Relaxed structures: amorphous Ta55Te45 oxide

A learned potential made each cell by melting and quenching, and DFT then relaxed it at 0 K.

A cell of the glass, with its volume free (O71Ta18Te13), relaxed in r2SCAN+rVV10:
102
Lattice="11.4768 0 0 0 11.4768 0 0 0 11.4768" pbc="T T T"
Te 7.637 0.753 0.145
O 9.321 10.889 0.18
O 9.969 4.562 0.266
Te 5.798 5.407 0.367
O 7.667 5.663 0.487
Te 4.155 1.515 0.581
Te 2.656 8.694 0.571
O 10.425 8.23 0.88
O 2.228 1.388 1.108
O 8.406 2.183 1.197
Ta 10.331 3.046 1.301
O 7.913 8.765 1.365
O 1.526 7.973 1.851
O 3.236 9.987 1.907
O 0.595 3.304 2.072
O 5.157 6.032 2.051
O 10.586 1.21 2.33
O 6.551 1.326 2.559
Ta 11.173 8.072 2.672
Te 1.632 1.759 2.848
O 9.307 3.717 2.812
O 11.254 6.112 2.907
O 5.759 9.434 2.898
O 11.317 10.053 2.92
O 6.655 4.165 3.132
Ta 7.76 2.556 3.244
Ta 7.649 8.839 3.22
O 7.25 6.933 3.341
O 8.496 10.638 3.253
O 3.483 0.572 3.463
O 9.484 8.226 3.527
Ta 4.178 10.201 3.512
Ta 10.165 11.389 3.545
O 2.746 3.142 3.608
Te 5.965 5.748 3.908
Te 11.072 4.769 4.208
Te 4.998 1.746 4.328
O 9.013 1.506 4.364
O 0.669 8.136 4.53
O 3.301 9.058 4.646
O 5.405 11.381 4.849
O 6.846 2.337 5.05
O 1.264 5.022 5.106
O 7.003 9.152 5.139
O 1.042 2.15 5.315
O 10.094 6.002 5.311
O 10.77 0.015 5.419
Ta 2.556 3.627 5.608
O 7.161 5.609 5.621
O 1.849 10.91 5.671
O 9.179 3.664 5.782
Ta 1.637 8.948 5.819
O 3.985 2.269 5.866
Ta 8.591 1.856 6.304
O 3.662 5.111 6.272
Te 0.714 0.71 6.495
Ta 6.394 10.285 6.47
O 7.759 0.103 6.562
Te 8.757 5.418 6.577
O 2.607 7.758 6.853
O 9.21 7.457 7.076
O 0.086 9.218 7.129
O 4.602 10.378 7.141
O 2.043 3.328 7.359
O 10.076 1.628 7.514
Te 9.608 9.176 7.493
O 7.464 2.667 7.563
Ta 3.251 6.182 7.776
O 6.884 9.05 7.833
O 1.198 6.274 8.254
O 4.875 6.943 8.263
O 4.83 3.136 8.642
O 3.115 1.169 8.677
O 2.357 10.181 8.68
O 5.835 0.569 8.778
Ta 4.21 10.994 8.938
Ta 6.446 2.422 9.14
Ta 2.868 2.977 9.118
O 0.022 0.202 9.343
O 9.776 3.773 9.28
O 3.103 4.973 9.268
Ta 10.662 2.096 9.438
Ta 6.21 7.984 9.409
O 9.724 9.055 9.382
O 0.91 2.821 9.515
O 7.679 6.652 9.463
Te 0.77 9.953 9.633
O 4.803 9.322 9.666
O 10.331 6.387 9.808
O 7.27 4.05 9.891
O 8.285 1.384 9.957
Te 0.697 5.945 10.031
Ta 8.746 5.203 10.298
O 7.314 9.148 10.461
O 1.451 7.604 10.553
O 4.07 0.053 10.922
O 3.47 2.896 10.977
O 5.391 7.014 10.987
O 6.052 2.011 11.114
O 10.583 1.897 11.281
Ta 9.023 9.12 11.313
O 1.578 10.164 11.405
